Relaxed point defects in InNb3O9 (P21)

Each is one defect in a periodic cell, named by the atoms that it adds and removes. Nearby atoms may have rearranged, and its site needn't be the most stable one. Unless it was free, the lattice is the bulk crystal's, which may come from another functional.

One O vacancy (In8Nb24O71, charge +1, atomic moments summing to 0.7 μB), loosely relaxed in r2SCAN:
103
Lattice="-0.1992 7.496 8.2629 0.1992 7.496 -8.2629 -10.1899 7.496 0.0517" pbc="T T T"
O -3.259 9.651 -7.284
O -0.596 8.604 -6.452
Nb -2.257 9.385 -5.754
Nb -7.417 12.966 -5.737
O -8.056 14.805 -5.633
O -1.509 11.112 -5.368
O -6.548 11.064 -5.334
In -9.967 14.891 -4.579
O -3.741 9.602 -4.359
O -3.623 12.572 -4.377
O -8.804 17.022 -4.35
O -8.75 12.485 -4.319
O -1.184 5.863 -3.866
O -6.35 8.727 -3.872
O -1.227 8.833 -3.888
O -6.258 13.314 -3.852
In -0.06 3.611 -3.633
In -0.018 11.048 -3.621
In -5.114 11.167 -3.64
O -3.405 7.342 -2.858
O -8.515 14.802 -2.86
O -3.413 14.835 -2.9
O -7.022 11.036 -2.575
O -1.949 11.094 -2.594
Nb -2.534 13.119 -2.563
Nb -2.614 5.59 -2.453
Nb -7.697 9.188 -2.457
Nb -2.608 9.219 -2.456
Nb -7.726 13.068 -2.465
Nb -7.683 16.663 -2.451
O -4.272 12.33 -1.858
O -4.334 4.869 -1.785
O -9.444 9.647 -1.752
O -4.353 9.676 -1.762
O -9.39 12.309 -1.745
O -9.428 17.154 -1.727
O -9.399 19.848 -1.727
O -1.694 8.664 -0.951
O -1.645 13.404 -0.976
O -1.627 5.886 -0.939
O -6.741 5.955 -0.885
O -6.802 8.648 -0.931
O -6.731 13.361 -0.937
O -6.793 16.145 -0.919
O -9.55 7.225 -0.168
O -4.455 7.236 -0.194
O -9.541 14.714 -0.172
O -4.451 14.724 -0.239
Nb -5.04 12.637 -0.103
Nb -10.15 8.922 0.031
Nb -5.063 8.927 0.005
Nb -10.138 16.413 0.036
Nb -5.043 16.417 0.01
Nb -5.118 5.165 0.074
Nb -10.185 12.652 0.092
Nb -0.086 12.682 0.073
O -0.65 3.475 0.229
O -5.734 10.997 0.24
O -0.651 10.97 0.229
O -5.756 18.47 0.253
O -3.382 4.925 0.949
O -8.541 9.629 1.003
O -3.462 9.668 0.966
O -3.383 12.418 0.969
O -8.541 17.103 1.034
O -8.508 19.885 1.01
O -8.512 12.362 1.097
O -5.771 13.45 1.729
O -5.85 5.908 1.819
O -0.721 5.939 1.79
O -5.877 8.593 1.843
O -0.805 8.618 1.813
O -0.766 13.434 1.806
O -5.876 16.056 1.84
Nb -2.466 5.499 2.463
Nb -7.552 9.355 2.53
Nb -2.496 9.391 2.506
Nb -7.396 13.019 2.451
Nb -2.536 12.981 2.527
Nb -7.52 16.853 2.548
O -3.145 7.351 2.602
O -3.155 14.842 2.618
O -8.272 14.734 2.651
O -1.692 11.109 2.919
O -6.826 11.105 2.975
In -5.052 7.36 3.648
In -5.005 14.933 3.733
In -10.153 15.007 3.656
O -3.94 9.619 3.891
O -3.917 12.57 3.911
O -9.024 17.049 3.915
O -1.303 5.914 4.365
O -6.514 8.777 4.405
O -1.441 8.849 4.379
O -6.578 13.303 4.375
In -5.346 11.121 4.684
O -8.734 14.756 5.374
O -7.284 11.082 5.691
O -2.169 11.09 5.683
Nb -2.82 9.206 5.793
Nb -7.93 13.072 5.91
O -4.566 9.691 6.499
O -1.904 8.666 7.307

Fe in place of one In atom (FeIn7Nb24O72, charge -1, atomic moments summing to 3.9 μB), loosely relaxed in r2SCAN:
104
Lattice="-0.1992 7.496 8.2629 0.1992 7.496 -8.2629 -10.1899 7.496 0.0517" pbc="T T T"
O -3.23 9.627 -7.262
O -0.545 8.584 -6.424
Nb -2.227 9.339 -5.735
Nb -7.436 12.982 -5.718
O -8.011 14.848 -5.616
O -6.547 11.083 -5.325
O -1.457 11.07 -5.348
Fe -9.75 15.377 -4.61
O -3.71 9.587 -4.361
O -8.705 12.476 -4.298
O -3.658 12.486 -4.347
O -8.819 17.214 -4.304
O -1.247 5.726 -3.867
O -1.24 8.74 -3.889
O -6.329 8.789 -3.854
O -6.272 13.375 -3.858
In -0.056 3.674 -3.621
In -5.136 11.107 -3.606
In -0.052 11.241 -3.632
O -3.454 7.327 -2.893
O -3.458 14.81 -2.903
O -8.507 14.894 -2.911
O -1.935 11.062 -2.582
Nb -2.665 5.603 -2.509
Nb -2.565 9.198 -2.498
Nb -7.683 9.264 -2.452
O -7.017 11.084 -2.543
Nb -2.667 13.098 -2.497
Nb -7.759 13.181 -2.486
Nb -7.676 16.759 -2.413
O -4.328 9.664 -1.763
O -4.312 12.321 -1.779
O -9.408 12.35 -1.768
O -9.39 19.827 -1.793
O -9.444 9.669 -1.721
O -9.419 17.15 -1.692
O -1.666 5.865 -0.963
O -1.691 8.625 -0.957
O -6.734 13.386 -0.963
O -1.639 13.363 -0.995
O -6.753 5.91 -0.924
O -6.789 8.661 -0.935
O -6.782 16.166 -0.908
O -4.458 7.223 -0.192
O -9.535 14.692 -0.185
O -4.445 14.719 -0.205
Nb -0.075 5.159 -0.002
Nb -10.147 8.899 0.015
Nb -5.04 8.935 -0.018
Nb -0.045 12.633 0.003
Nb -10.152 16.387 0.037
Nb -5.029 16.424 0.023
Nb -5.16 5.177 0.051
Nb -5.126 12.672 0.058
O -0.651 3.453 0.218
O -0.645 10.934 0.202
O -5.741 10.974 0.25
O -5.742 18.461 0.258
O -3.414 4.89 0.978
O -8.552 9.637 1.009
O -3.441 9.633 0.988
O -8.512 12.399 0.995
O -3.437 12.406 1.04
O -8.559 17.131 1.024
O -8.503 19.892 1.009
O -0.796 13.364 1.685
O -5.864 5.924 1.811
O -0.771 5.901 1.771
O -5.878 8.628 1.83
O -0.792 8.558 1.814
O -5.863 13.453 1.797
O -5.879 16.096 1.842
Nb -2.52 5.46 2.493
Nb -7.567 9.35 2.535
Nb -2.455 9.356 2.52
Nb -7.597 12.955 2.5
Nb -2.457 12.999 2.538
Nb -7.559 16.867 2.547
O -3.174 7.304 2.603
O -8.244 14.836 2.628
O -3.164 14.821 2.614
O -6.771 11.107 2.932
O -1.652 11.052 2.911
In -5.082 7.404 3.631
In -5.069 14.877 3.644
In -10.143 14.864 3.675
O -3.925 9.573 3.901
O -3.904 12.51 3.911
O -8.963 12.598 3.926
O -9.02 17.111 3.938
O -1.378 5.833 4.377
O -1.446 8.736 4.376
O -6.539 8.818 4.401
O -6.478 13.376 4.411
In -5.336 11.121 4.644
O -8.735 14.853 5.405
O -2.153 11.026 5.704
O -7.216 11.103 5.712
Nb -2.791 9.193 5.79
Nb -7.92 13.156 5.79
O -4.538 9.649 6.513
O -4.533 12.32 6.486
O -1.901 8.615 7.32
O -9.741 14.7 8.07

Fe in place of one In atom (FeIn7Nb24O72, charge +1, atomic moments summing to 3.8 μB), loosely relaxed in r2SCAN:
104
Lattice="-0.1992 7.496 8.2629 0.1992 7.496 -8.2629 -10.1899 7.496 0.0517" pbc="T T T"
O -3.208 9.594 -7.268
O -0.433 8.522 -6.272
Nb -2.215 9.309 -5.758
Nb -7.459 12.996 -5.697
O -8.271 14.925 -5.566
O -1.451 11.031 -5.339
O -6.553 11.14 -5.33
Fe -9.727 15.48 -4.605
O -3.625 9.545 -4.366
O -8.842 17.237 -4.352
O -8.715 12.455 -4.309
O -3.686 12.464 -4.347
O -1.246 5.684 -3.871
O -1.064 8.621 -3.866
O -6.267 8.866 -3.857
O -6.366 13.488 -3.876
In -0.077 3.668 -3.639
In -5.118 11.061 -3.61
In -0.044 11.302 -3.634
O -8.708 14.928 -3.021
O -3.403 7.328 -2.906
O -3.453 14.795 -2.879
O -1.918 11.01 -2.6
O -7.026 11.137 -2.562
Nb -2.645 5.584 -2.506
Nb -2.541 9.167 -2.467
Nb -7.655 9.29 -2.477
Nb -2.688 13.076 -2.499
Nb -7.812 13.195 -2.496
Nb -7.698 16.789 -2.42
O -4.272 9.644 -1.758
O -9.425 12.341 -1.771
O -4.333 12.286 -1.791
O -9.381 19.853 -1.807
O -9.423 9.675 -1.711
O -9.429 17.163 -1.706
O -6.764 8.679 -0.966
O -1.651 13.339 -1.007
O -6.765 13.383 -0.999
O -6.791 16.136 -0.955
O -1.661 5.842 -0.949
O -6.752 5.91 -0.929
O -1.678 8.607 -0.939
O -4.456 7.205 -0.193
O -9.523 14.687 -0.195
O -4.476 14.704 -0.213
Nb -0.075 5.138 0.019
Nb -10.068 8.918 -0.014
Nb -5.022 8.912 -0.024
Nb -5.146 12.642 0.049
Nb -0.053 12.624 -0.012
Nb -5.049 16.406 0.013
Nb -5.177 5.157 0.06
Nb -10.134 16.376 0.067
O -0.628 10.919 0.19
O -0.639 3.426 0.271
O -5.767 10.948 0.261
O -5.763 18.443 0.258
O -3.437 4.867 0.991
O -8.523 9.643 1.023
O -3.453 9.614 0.998
O -8.503 12.413 1.004
O -3.467 12.391 1.031
O -8.535 17.154 1.001
O -8.505 19.934 1.02
O -0.825 13.332 1.655
O -5.91 5.94 1.805
O -0.781 5.883 1.775
O -0.787 8.55 1.82
O -5.89 8.582 1.828
O -5.87 13.458 1.775
O -5.876 16.111 1.852
Nb -2.528 5.44 2.497
Nb -2.47 9.332 2.537
Nb -7.453 9.463 2.516
Nb -7.607 13.046 2.492
Nb -2.469 12.974 2.532
Nb -7.551 16.91 2.534
O -3.176 7.28 2.616
O -3.137 14.811 2.608
O -8.256 14.887 2.618
O -1.675 11.029 2.903
O -6.735 11.158 2.951
In -5.043 14.873 3.643
In -5.073 7.412 3.664
In -10.153 14.861 3.69
O -3.943 9.538 3.914
O -3.918 12.519 3.915
O -8.954 12.628 3.918
O -8.999 17.133 3.934
O -1.396 5.814 4.379
O -1.437 8.737 4.395
O -6.606 8.804 4.36
O -6.487 13.424 4.401
In -5.297 11.128 4.7
O -8.713 14.897 5.397
O -2.164 11.004 5.714
O -7.221 11.103 5.697
Nb -2.771 9.165 5.832
Nb -7.914 13.186 5.782
O -4.531 9.639 6.521
O -4.532 12.322 6.493
O -1.875 8.622 7.376
O -9.733 14.699 8.071

Fe in place of one In atom (FeIn7Nb24O72, charge +3, atomic moments summing to 3.7 μB), loosely relaxed in r2SCAN:
104
Lattice="-0.1992 7.496 8.2629 0.1992 7.496 -8.2629 -10.1899 7.496 0.0517" pbc="T T T"
O -3.205 9.639 -7.282
O -5.787 13.458 -6.362
O -0.453 8.548 -6.245
Nb -2.234 9.341 -5.766
Nb -7.593 12.956 -5.636
O -8.337 14.859 -5.531
O -6.609 11.12 -5.301
O -1.482 11.068 -5.344
Fe -9.79 15.418 -4.516
O -3.727 12.549 -4.365
O -8.899 17.113 -4.353
O -0.623 6.468 -4.329
O -3.624 9.559 -4.344
O -8.857 12.383 -4.298
O -6.449 13.407 -3.854
O -1.048 8.657 -3.816
O -6.233 8.843 -3.833
In -0.059 11.297 -3.683
In -0.043 3.411 -3.552
In -5.154 11.109 -3.635
O -8.717 14.918 -2.992
O -3.316 7.319 -2.9
O -3.425 14.844 -2.871
O -1.917 11.013 -2.619
O -7.067 11.116 -2.542
Nb -7.875 13.147 -2.463
Nb -2.67 13.081 -2.514
Nb -7.606 9.236 -2.439
Nb -2.627 9.194 -2.395
Nb -7.669 16.761 -2.412
Nb -2.843 5.488 -2.35
O -9.346 19.8 -1.855
O -9.489 12.294 -1.799
O -4.34 12.311 -1.823
O -4.421 4.84 -1.682
O -9.402 9.625 -1.709
O -4.315 9.655 -1.712
O -9.393 17.135 -1.679
O -1.603 13.329 -1.061
O -1.644 5.878 -0.995
O -6.806 13.399 -0.986
O -6.762 5.888 -0.933
O -6.749 8.649 -0.911
O -1.694 8.625 -0.911
O -6.774 16.129 -0.934
O -4.467 7.184 -0.168
O -9.514 14.662 -0.209
O -4.472 14.717 -0.223
Nb -0.103 5.123 0.018
Nb -10.09 8.878 0.009
Nb -5.209 12.661 -0.012
Nb -10.122 16.35 0.045
Nb -5.046 16.412 0.036
Nb -10.185 20.066 -0.033
Nb -5.029 8.889 0.059
Nb -5.306 5.189 0.241
O -0.628 10.901 0.187
O -5.748 10.955 0.244
O -0.653 3.412 0.269
O -5.796 18.442 0.333
O -3.45 12.418 0.947
O -3.483 4.918 0.999
O -8.526 9.603 1.018
O -3.45 9.652 1.025
O -8.511 12.389 0.961
O -8.538 17.119 1.025
O -8.491 19.892 1.006
O -0.829 13.362 1.515
O -0.793 5.899 1.742
O -5.899 8.555 1.849
O -0.788 8.582 1.848
O -5.851 13.408 1.763
O -5.846 16.084 1.868
Nb -7.61 13.005 2.444
Nb -2.451 12.999 2.36
Nb -2.532 5.503 2.478
Nb -7.502 9.38 2.532
Nb -2.436 9.408 2.543
Nb -7.528 16.869 2.53
O -3.172 7.349 2.636
O -8.23 14.839 2.618
O -3.133 14.83 2.583
O -6.773 11.089 2.903
O -1.651 11.152 2.952
In -5.084 7.335 3.692
In -10.133 14.911 3.703
In -4.999 14.885 3.664
O -3.932 9.62 3.925
O -8.918 12.571 3.896
O -8.971 17.021 3.945
O -3.694 12.59 3.977
O -1.386 5.854 4.351
O -6.615 8.72 4.36
O -1.407 8.857 4.419
O -6.382 13.32 4.383
In -5.309 11.178 4.549
O -8.655 14.841 5.392
O -7.178 11.063 5.652
O -2.162 11.115 5.698
Nb -7.868 13.132 5.748
Nb -2.833 9.19 5.845
O -4.536 9.705 6.545
O -1.885 8.652 7.35
O -9.723 14.683 8.052

Fe in place of one In atom (FeIn7Nb24O72, charge -3, atomic moments summing to 2 μB), loosely relaxed in r2SCAN:
104
Lattice="-0.1992 7.496 8.2629 0.1992 7.496 -8.2629 -10.1899 7.496 0.0517" pbc="T T T"
O -3.195 9.623 -7.247
O -0.477 8.588 -6.397
Nb -2.171 9.307 -5.731
Nb -7.443 12.918 -5.711
O -8.033 14.77 -5.675
O -6.535 11.055 -5.328
O -1.461 11.078 -5.346
Fe -9.596 15.515 -4.632
O -3.691 9.565 -4.361
O -3.669 12.47 -4.353
O -8.703 12.425 -4.295
O -8.868 17.351 -4.254
O -1.243 5.7 -3.857
O -1.203 8.767 -3.864
O -6.275 13.366 -3.863
O -6.31 8.809 -3.847
In -0.06 3.635 -3.598
In -5.133 11.057 -3.601
In -0.088 11.293 -3.607
O -3.444 7.319 -2.898
O -3.495 14.804 -2.931
O -8.516 14.895 -2.911
O -1.967 11.074 -2.568
Nb -2.663 5.587 -2.511
Nb -2.571 9.19 -2.495
O -7.019 11.094 -2.534
Nb -2.697 13.1 -2.495
Nb -7.754 13.183 -2.492
Nb -7.699 9.268 -2.449
Nb -7.683 16.758 -2.409
O -9.455 9.71 -1.767
O -4.326 9.66 -1.761
O -4.333 12.325 -1.781
O -9.412 12.373 -1.759
O -9.395 19.847 -1.8
O -9.427 17.157 -1.672
O -1.672 5.869 -0.962
O -1.692 8.623 -0.95
O -6.746 13.397 -0.956
O -1.658 13.354 -1
O -6.761 5.928 -0.91
O -6.787 8.66 -0.944
O -6.761 16.202 -0.922
O -4.455 7.229 -0.18
O -9.542 14.703 -0.174
O -4.438 14.715 -0.22
Nb -0.07 5.172 -0.003
Nb -10.149 8.911 0.015
Nb -5.078 8.934 0.034
Nb -0.039 12.65 0
Nb -10.155 16.403 0.039
Nb -4.974 16.449 0.002
Nb -5.163 5.2 0.061
Nb -5.131 12.696 0.068
O -0.658 3.468 0.204
O -0.652 10.939 0.195
O -5.731 10.989 0.242
O -5.719 18.471 0.258
O -3.405 4.893 0.968
O -8.551 9.65 0.986
O -3.428 9.629 0.98
O -8.514 12.406 0.999
O -3.439 12.412 1.05
O -8.553 17.133 1.017
O -8.503 19.855 0.99
O -0.802 13.346 1.676
O -5.859 5.908 1.816
O -0.776 5.905 1.776
O -5.884 8.622 1.822
O -0.779 8.559 1.824
O -5.855 13.465 1.805
O -5.86 16.094 1.839
Nb -2.523 5.443 2.498
Nb -2.454 9.342 2.519
Nb -7.572 12.883 2.52
Nb -7.545 16.814 2.53
O -3.174 7.295 2.593
Nb -7.678 9.287 2.579
Nb -2.449 12.987 2.558
O -8.214 14.826 2.631
O -3.147 14.811 2.62
O -1.651 11.043 2.913
O -6.774 11.107 2.956
In -5.108 7.404 3.591
In -5.06 14.898 3.638
In -10.12 14.854 3.671
O -3.931 9.565 3.872
O -3.91 12.495 3.913
O -8.981 12.657 3.927
O -9.008 17.097 3.928
O -1.395 5.841 4.385
O -1.442 8.728 4.365
O -6.57 8.792 4.396
O -6.468 13.394 4.425
In -5.344 11.095 4.649
O -8.723 14.862 5.417
O -2.17 11.018 5.705
O -7.228 11.123 5.727
Nb -2.817 9.173 5.785
Nb -7.904 13.152 5.79
O -4.588 9.683 6.442
O -4.54 12.337 6.485
O -1.889 8.593 7.279
O -9.762 14.687 8.077

Fe in place of one In atom (FeIn7Nb24O72, charge -2, atomic moments summing to 3 μB), loosely relaxed in r2SCAN:
104
Lattice="-0.1992 7.496 8.2629 0.1992 7.496 -8.2629 -10.1899 7.496 0.0517" pbc="T T T"
O -3.209 9.618 -7.239
O -0.497 8.6 -6.432
Nb -2.172 9.313 -5.72
Nb -7.432 12.926 -5.721
O -8.039 14.778 -5.668
O -1.469 11.072 -5.353
O -6.539 11.056 -5.329
Fe -9.616 15.504 -4.63
O -3.699 9.556 -4.362
O -3.66 12.463 -4.351
O -8.69 12.448 -4.295
O -8.873 17.338 -4.236
O -1.245 5.701 -3.864
O -1.216 8.754 -3.877
O -6.27 13.383 -3.866
O -6.315 8.813 -3.846
In -0.051 3.673 -3.605
In -5.131 11.064 -3.607
In -0.085 11.307 -3.623
O -3.451 7.317 -2.9
O -3.485 14.807 -2.918
O -8.5 14.917 -2.919
O -1.958 11.066 -2.571
Nb -2.671 5.594 -2.516
Nb -2.569 9.195 -2.492
Nb -7.684 9.278 -2.453
O -7.015 11.101 -2.537
Nb -2.698 13.101 -2.501
Nb -7.747 13.202 -2.499
Nb -7.685 16.778 -2.387
O -9.452 9.696 -1.758
O -4.323 9.658 -1.759
O -4.331 12.324 -1.782
O -9.405 12.373 -1.769
O -9.385 19.839 -1.804
O -9.42 17.146 -1.656
O -1.672 5.858 -0.971
O -1.697 8.61 -0.951
O -6.741 13.399 -0.959
O -1.645 13.354 -1.014
O -6.755 5.928 -0.921
O -6.795 8.67 -0.939
O -6.771 16.198 -0.891
O -4.458 7.228 -0.187
O -9.537 14.692 -0.178
O -4.438 14.725 -0.212
Nb -0.072 5.159 -0.011
Nb -10.124 8.905 -0.002
Nb -5.075 8.931 0.035
Nb -0.046 12.631 -0.008
Nb -10.168 16.379 0.046
Nb -4.999 16.441 0.027
Nb -5.161 5.192 0.052
Nb -5.126 12.685 0.065
O -0.658 3.454 0.195
O -0.657 10.931 0.192
O -5.737 10.987 0.245
O -5.729 18.468 0.255
O -3.408 4.887 0.959
O -8.571 9.64 1.009
O -3.434 9.629 0.992
O -8.519 12.403 1
O -3.44 12.408 1.048
O -8.569 17.132 1.024
O -8.505 19.857 0.991
O -0.805 13.347 1.664
O -5.858 5.91 1.808
O -0.785 5.89 1.765
O -0.788 8.543 1.828
O -5.894 8.624 1.824
O -5.854 13.471 1.798
O -5.863 16.104 1.839
Nb -2.533 5.456 2.487
Nb -2.451 9.35 2.524
Nb -7.566 12.888 2.51
Nb -7.571 16.822 2.537
O -3.185 7.294 2.594
Nb -7.676 9.283 2.595
Nb -2.45 12.996 2.554
O -8.213 14.835 2.629
O -3.153 14.81 2.617
O -1.638 11.038 2.912
O -6.782 11.109 2.953
In -5.107 7.425 3.607
In -5.064 14.903 3.639
In -10.118 14.839 3.665
O -3.929 9.557 3.888
O -3.899 12.48 3.908
O -8.977 12.664 3.921
O -9.017 17.113 3.931
O -1.395 5.835 4.374
O -1.446 8.709 4.372
O -6.562 8.822 4.413
O -6.467 13.398 4.42
In -5.341 11.094 4.638
O -8.722 14.871 5.414
O -2.159 11.01 5.703
O -7.21 11.12 5.73
Nb -2.785 9.177 5.787
Nb -7.906 13.167 5.784
O -4.541 9.654 6.5
O -4.539 12.319 6.475
O -1.903 8.603 7.311
O -9.74 14.693 8.062

Fe in place of one In atom (FeIn7Nb24O72, atomic moments summing to 4.8 μB), loosely relaxed in r2SCAN:
104
Lattice="-0.1992 7.496 8.2629 0.1992 7.496 -8.2629 -10.1899 7.496 0.0517" pbc="T T T"
O -3.22 9.616 -7.275
O -0.509 8.563 -6.376
Nb -2.225 9.333 -5.754
Nb -7.466 13.047 -5.708
O -8.148 14.892 -5.601
O -6.55 11.12 -5.332
O -1.453 11.051 -5.338
Fe -9.758 15.442 -4.571
O -3.679 9.572 -4.37
O -8.702 12.471 -4.305
O -3.665 12.483 -4.344
O -8.86 17.171 -4.35
O -1.233 5.736 -3.869
O -1.185 8.674 -3.881
O -6.312 8.831 -3.863
O -6.306 13.419 -3.865
In -0.062 3.684 -3.631
In -5.133 11.099 -3.621
In -0.042 11.267 -3.63
O -3.44 7.329 -2.898
O -3.453 14.803 -2.885
O -8.576 14.895 -2.929
O -1.925 11.035 -2.591
Nb -2.657 5.603 -2.507
Nb -2.546 9.188 -2.495
Nb -7.679 9.273 -2.456
O -7.016 11.1 -2.546
Nb -2.672 13.092 -2.494
Nb -7.772 13.179 -2.482
Nb -7.686 16.754 -2.418
O -4.31 9.652 -1.774
O -9.411 12.343 -1.768
O -4.317 12.299 -1.781
O -9.386 19.841 -1.796
O -9.435 9.669 -1.71
O -9.428 17.158 -1.719
O -1.662 5.856 -0.958
O -1.688 8.619 -0.958
O -1.644 13.349 -0.995
O -6.741 13.374 -0.967
O -6.75 5.901 -0.93
O -6.776 8.658 -0.95
O -6.786 16.142 -0.931
O -4.449 7.207 -0.202
O -9.534 14.696 -0.188
O -4.459 14.704 -0.201
Nb -5.015 8.918 -0.052
Nb -0.071 5.15 0.008
Nb -10.117 8.902 0.022
Nb -0.043 12.63 0.002
Nb -5.041 16.404 0.021
Nb -5.173 5.161 0.066
Nb -5.131 12.642 0.057
Nb -10.144 16.387 0.051
O -0.648 3.444 0.24
O -0.64 10.929 0.194
O -5.754 10.946 0.265
O -5.754 18.445 0.257
O -3.425 4.876 0.989
O -8.532 9.639 1.015
O -3.449 9.618 0.99
O -8.506 12.407 1
O -3.444 12.392 1.039
O -8.549 17.142 1.009
O -8.502 19.91 1.021
O -0.808 13.35 1.678
O -5.89 5.93 1.806
O -0.772 5.894 1.776
O -5.871 8.587 1.824
O -0.794 8.559 1.813
O -5.865 13.439 1.789
O -5.885 16.102 1.844
Nb -2.519 5.456 2.495
Nb -7.466 9.409 2.5
Nb -2.464 9.354 2.528
Nb -7.607 13.022 2.495
Nb -2.468 12.998 2.541
Nb -7.553 16.917 2.544
O -3.171 7.294 2.61
O -3.164 14.821 2.606
O -8.259 14.86 2.62
O -1.662 11.047 2.91
O -6.759 11.126 2.95
In -5.063 14.896 3.647
In -5.067 7.403 3.658
In -10.151 14.874 3.683
O -3.936 9.556 3.907
O -3.897 12.505 3.92
O -8.951 12.593 3.924
O -9.017 17.125 3.936
O -1.381 5.825 4.382
O -1.447 8.74 4.382
O -6.571 8.809 4.373
O -6.481 13.4 4.403
In -5.317 11.127 4.684
O -8.725 14.868 5.397
O -2.153 11.023 5.706
O -7.23 11.092 5.697
Nb -2.78 9.19 5.81
Nb -7.917 13.164 5.785
O -4.539 9.639 6.514
O -4.529 12.32 6.491
O -1.888 8.619 7.341
O -9.738 14.699 8.072

Fe in place of one In atom (FeIn7Nb24O72, charge +2, atomic moments summing to 2.9 μB), loosely relaxed in r2SCAN:
104
Lattice="-0.1992 7.496 8.2629 0.1992 7.496 -8.2629 -10.1899 7.496 0.0517" pbc="T T T"
O -3.208 9.654 -7.274
O -5.802 13.45 -6.368
O -0.479 8.539 -6.213
Nb -2.243 9.378 -5.739
Nb -7.616 12.965 -5.629
O -8.36 14.811 -5.525
O -1.519 11.135 -5.371
O -6.576 11.085 -5.297
Fe -9.881 15.385 -4.495
O -3.743 12.619 -4.379
O -0.654 6.505 -4.337
O -3.66 9.601 -4.347
O -8.811 12.32 -4.282
O -8.85 17.076 -4.338
O -6.439 13.359 -3.851
O -6.392 16.156 -3.901
O -6.261 8.745 -3.84
O -1.036 8.954 -3.811
In -0.081 11.175 -3.694
In -5.139 11.165 -3.62
In -0.044 3.402 -3.55
O -8.725 14.877 -2.97
O -3.296 7.336 -2.911
O -3.416 14.865 -2.876
O -1.974 11.084 -2.606
O -7.04 11.069 -2.53
Nb -7.882 13.146 -2.467
Nb -2.629 13.081 -2.509
Nb -2.828 5.494 -2.353
Nb -7.587 9.213 -2.45
Nb -2.602 9.189 -2.422
Nb -7.656 16.731 -2.428
O -9.373 19.756 -1.873
O -9.488 12.27 -1.797
O -4.332 12.354 -1.819
O -4.414 4.861 -1.691
O -9.394 9.6 -1.703
O -4.313 9.659 -1.728
O -9.366 17.114 -1.652
O -1.582 13.364 -1.054
O -1.639 5.886 -0.988
O -6.802 13.387 -0.993
O -6.756 8.634 -0.902
O -1.682 8.64 -0.923
O -6.759 16.124 -0.937
O -4.475 7.192 -0.18
O -9.517 14.652 -0.196
O -4.46 14.729 -0.218
Nb -0.098 5.114 0.015
Nb -10.082 8.872 0
Nb -5.024 8.906 0.038
Nb -5.193 12.678 -0.003
Nb -5.04 16.425 0.043
Nb -10.169 20.053 -0.035
Nb -10.11 16.347 0.054
Nb -5.322 5.204 0.23
O -0.634 10.896 0.187
O -5.728 10.967 0.234
O -0.653 3.404 0.278
O -5.79 18.45 0.326
O -3.494 4.955 0.992
O -8.536 9.581 1.033
O -3.447 9.674 1.015
O -8.512 12.365 0.951
O -3.445 12.46 0.984
O -8.533 17.1 1.046
O -8.487 19.856 1.007
O -0.818 13.365 1.485
O -0.787 5.915 1.726
O -5.891 8.55 1.841
O -5.869 13.403 1.77
O -0.791 8.6 1.857
O -5.843 16.066 1.863
Nb -2.414 13.04 2.384
Nb -2.525 5.531 2.463
Nb -7.509 9.343 2.548
Nb -2.444 9.436 2.54
Nb -7.631 12.977 2.453
Nb -7.509 16.861 2.549
O -3.161 7.388 2.63
O -8.251 14.802 2.62
O -3.139 14.861 2.589
O -6.765 11.055 2.893
O -1.644 11.178 2.957
In -5.07 7.292 3.678
In -5.001 14.839 3.651
In -10.145 14.935 3.703
O -3.921 9.661 3.926
O -8.925 12.493 3.893
O -3.709 12.624 3.971
O -8.966 17 3.955
O -1.382 5.888 4.339
O -1.404 8.889 4.423
O -6.403 13.283 4.376
In -5.309 11.199 4.543
O -8.685 14.803 5.393
O -7.167 11.03 5.652
O -2.161 11.137 5.694
Nb -7.907 13.098 5.731
Nb -2.848 9.184 5.842
O -4.534 9.726 6.549
O -1.886 8.669 7.347
O -6.979 13.362 7.307
O -9.716 14.675 8.055
